Relaxed crystal structures

Sc2OsPt (Fm-3m), relaxed in r2SCAN+rVV10:
{"group": "Fm-3m", "cell": {"a": 6.441}, "sites": [["Sc", "8c", 0.25, 0.25, 0.25], ["Os", "4a", 0, 0, 0], ["Pt", "4b", 0.5, 0.5, 0.5]]}

Sc2MgHg (Fm-3m), relaxed in r2SCAN+rVV10:
{"group": "Fm-3m", "cell": {"a": 7.017}, "sites": [["Sc", "8c", 0.25, 0.25, 0.25], ["Mg", "4a", 0, 0, 0], ["Hg", "4b", 0.5, 0.5, 0.5]]}

Sc2OsPb (P4/mmm), relaxed in r2SCAN+rVV10:
{"group": "P4/mmm", "cell": {"a": 3.227, "c": 7.851}, "sites": [["Sc", "2g", 0, 0, 0.1967], ["Os", "1c", 0.5, 0.5, 0], ["Pb", "1d", 0.5, 0.5, 0.5]]}

Sc2NH (P3m1), relaxed in r2SCAN+rVV10:
{"group": "P3m1", "cell": {"a": 3.232, "c": 5.329}, "sites": [["Sc", "1a", 0, 0, 0], ["Sc", "1b", "1/3", "2/3", 0.4625], ["N", "1c", "2/3", "1/3", 0.2228], ["H", "1a", 0, 0, 0.6196]]}

Sc2NiS (Cmcm), relaxed in r2SCAN+rVV10:
{"group": "Cmcm", "cell": {"a": 3.564, "b": 20.501, "c": 3.725}, "sites": [["Sc", "4c", 0, 0.0662, 0.25], ["Sc", "4c", 0, 0.3192, 0.25], ["Ni", "4c", 0, 0.4617, 0.25], ["S", "4c", 0, 0.1921, 0.25]]}

Sc2TlC (P63/mmc), relaxed in r2SCAN+rVV10:
{"group": "P6_3/mmc", "cell": {"a": 3.354, "c": 15.138}, "sites": [["Sc", "4f", "1/3", "2/3", 0.5806], ["Tl", "2c", "1/3", "2/3", 0.25], ["C", "2a", 0, 0, 0]]}

Sc2OsPd (Fm-3m), relaxed in r2SCAN+rVV10:
{"group": "Fm-3m", "cell": {"a": 6.449}, "sites": [["Sc", "8c", 0.25, 0.25, 0.25], ["Os", "4a", 0, 0, 0], ["Pd", "4b", 0.5, 0.5, 0.5]]}

Sc2AgTl (Fm-3m), relaxed in r2SCAN+rVV10:
{"group": "Fm-3m", "cell": {"a": 6.967}, "sites": [["Sc", "8c", 0.25, 0.25, 0.25], ["Ag", "4a", 0, 0, 0], ["Tl", "4b", 0.5, 0.5, 0.5]]}

Sc2PdS (Cmcm), relaxed in r2SCAN+rVV10:
{"group": "Cmcm", "cell": {"a": 3.586, "b": 21.351, "c": 3.799}, "sites": [["Sc", "4c", 0, 0.0712, 0.25], ["Sc", "4c", 0, 0.3132, 0.25], ["Pd", "4c", 0, 0.4524, 0.25], ["S", "4c", 0, 0.1924, 0.25]]}
